Relaxed surfaces of YTa3S6 (P6322)

Miller indices refer to the conventional cell with roughly a = 5.8 Å, c = 14.0 Å. A slab's termination, or an adsorbate's site, needn't be the most stable one. Unless it was free, the lattice is the bulk crystal's, which may come from another functional.

A (0001) slab (24 S, 12 Ta and 4 Y atoms), relaxed in r2SCAN+rVV10:
40
Lattice="5.7608 0 0 0 9.9779 0 0 0 29.0623" pbc="T T F"
Y 0.012 6.653 7.926
S 3.844 0.008 9.507
S 0.959 1.663 9.517
S 3.844 3.318 9.508
S 0.985 4.94 9.521
S 3.794 6.649 9.519
S 0.982 8.367 9.521
Ta 5.74 0.03 11.076
Ta 2.88 1.662 11.063
Ta 5.742 3.297 11.08
Ta 2.906 4.964 11.089
Ta 0.002 6.653 11.097
Ta 2.904 8.339 11.09
S 0.979 5.001 12.647
S 0.933 8.332 12.647
S 3.851 0.034 12.669
S 0.98 1.639 12.664
S 3.814 3.311 12.669
S 3.853 6.627 12.662
Y 0.014 3.326 14.531
Y 2.866 8.315 14.531
S 1.902 0.012 16.415
S 4.789 1.638 16.4
S 1.947 3.343 16.415
S 4.79 5.023 16.393
S 1.9 6.628 16.398
S 4.828 8.3 16.394
Ta 2.878 1.664 17.965
Ta 5.737 3.35 17.972
Ta 2.901 5.019 17.986
Ta 0 6.651 17.999
Ta 2.899 8.286 17.982
Ta 5.735 9.953 17.973
S 4.847 1.661 19.543
S 1.899 3.378 19.542
S 1.921 6.652 19.545
S 1.896 9.929 19.541
S 4.797 4.997 19.555
S 4.798 8.307 19.554
Y 2.869 1.664 21.136

A (0001) slab (12 S, 6 Ta and 2 Y atoms), relaxed in r2SCAN+rVV10 with the first 10 atoms held:
20
Lattice="5.7608 0 0 -2.8804 4.989 0 0 0 27.1943" pbc="T T F"
Ta 0 0 11.091
Ta 2.88 1.663 11.087
Ta 0 3.326 11.094
S 3.856 0.025 12.663
S 0.974 1.637 12.663
S 3.811 3.327 12.663
Y 0 3.326 14.531
S 1.905 0.025 16.399
S 4.787 1.637 16.399
S 1.95 3.327 16.399
Y 2.88 1.663 7.76
S 0.934 1.663 9.505
S -1.907 3.349 9.505
S 0.973 4.966 9.505
Ta 0 0 17.989
Ta 2.88 1.663 17.989
Ta 0 3.326 17.98
S -0.96 1.664 19.513
S 1.919 3.326 19.513
S -0.959 4.988 19.513
